Relaxed surfaces of MnIr2 (P-3m1)

Miller indices refer to the conventional cell with roughly a = 2.7 Å, c = 6.5 Å. A slab's termination, or an adsorbate's site, needn't be the most stable one. Unless it was free, the lattice is the bulk crystal's, which may come from another functional.

A (0001) slab (16 Ir and 8 Mn atoms), relaxed in r2SCAN:
24
Lattice="4.73 0 0 0 5.4461 0 0 0 24.9625" pbc="T T F"
Ir 1.575 0.017 7.225
Ir 3.94 1.344 7.225
Ir 1.575 2.74 7.225
Ir 3.94 4.067 7.225
Mn 2.366 1.421 9.244
Mn 0.001 2.664 9.244
Mn 2.366 4.144 9.244
Mn 0.001 5.387 9.244
Ir 3.157 0.014 11.336
Ir 0.792 1.348 11.336
Ir 3.157 2.737 11.336
Ir 0.792 4.071 11.336
Ir 1.603 0.014 13.626
Ir 3.968 1.348 13.626
Ir 1.603 2.737 13.626
Ir 3.968 4.071 13.626
Mn 2.394 1.421 15.719
Mn 0.029 2.664 15.719
Mn 2.394 4.144 15.719
Mn 0.029 5.387 15.719
Ir 3.184 0.017 17.737
Ir 0.819 1.344 17.737
Ir 3.184 2.74 17.737
Ir 0.819 4.067 17.737

A (01-11) slab (40 Ir and 20 Mn atoms), relaxed in r2SCAN:
60
Lattice="5.4461 0 0 0 13.7966 0 0 0 23.2315" pbc="T T F"
Mn 2.681 1.652 6.979
Mn 5.404 1.652 6.979
Mn 1.403 8.55 6.979
Mn 4.127 8.55 6.979
Ir 1.351 3.963 7.265
Ir 4.074 3.963 7.265
Ir 2.713 6.274 7.265
Ir 5.437 6.274 7.265
Ir 0.01 10.861 7.265
Ir 2.734 10.861 7.265
Ir 1.371 13.173 7.265
Ir 4.094 13.173 7.265
Ir 0.014 0.24 9.372
Ir 2.737 0.24 9.372
Mn 1.403 2.426 9.358
Mn 4.127 2.426 9.358
Ir 1.348 7.138 9.372
Ir 4.071 7.138 9.372
Mn 2.681 9.324 9.358
Mn 5.404 9.324 9.358
Ir 0.003 4.637 9.455
Ir 2.726 4.637 9.455
Ir 1.359 11.535 9.455
Ir 4.082 11.535 9.455
Ir 1.356 1.056 11.6
Ir 4.079 1.056 11.6
Mn 2.662 3.283 11.616
Mn 5.385 3.283 11.616
Ir 1.356 5.511 11.631
Ir 4.079 5.511 11.631
Ir 0.005 7.954 11.6
Ir 2.728 7.954 11.6
Mn 1.423 10.182 11.616
Mn 4.146 10.182 11.616
Ir 0.005 12.41 11.631
Ir 2.728 12.41 11.631
Ir 0.003 1.93 13.777
Ir 2.726 1.93 13.777
Ir 1.359 8.829 13.777
Ir 4.082 8.829 13.777
Mn 1.403 4.141 13.874
Mn 4.127 4.141 13.874
Ir 0.014 6.327 13.859
Ir 2.737 6.327 13.859
Mn 2.681 11.039 13.874
Mn 5.404 11.039 13.874
Ir 1.348 13.225 13.859
Ir 4.071 13.225 13.859
Ir 2.713 0.292 15.967
Ir 5.437 0.292 15.967
Ir 1.351 2.604 15.966
Ir 4.074 2.604 15.966
Ir 1.371 7.191 15.967
Ir 4.094 7.191 15.967
Ir 0.01 9.503 15.966
Ir 2.734 9.503 15.966
Mn 2.681 4.915 16.252
Mn 5.404 4.915 16.252
Mn 1.403 11.814 16.252
Mn 4.127 11.814 16.252
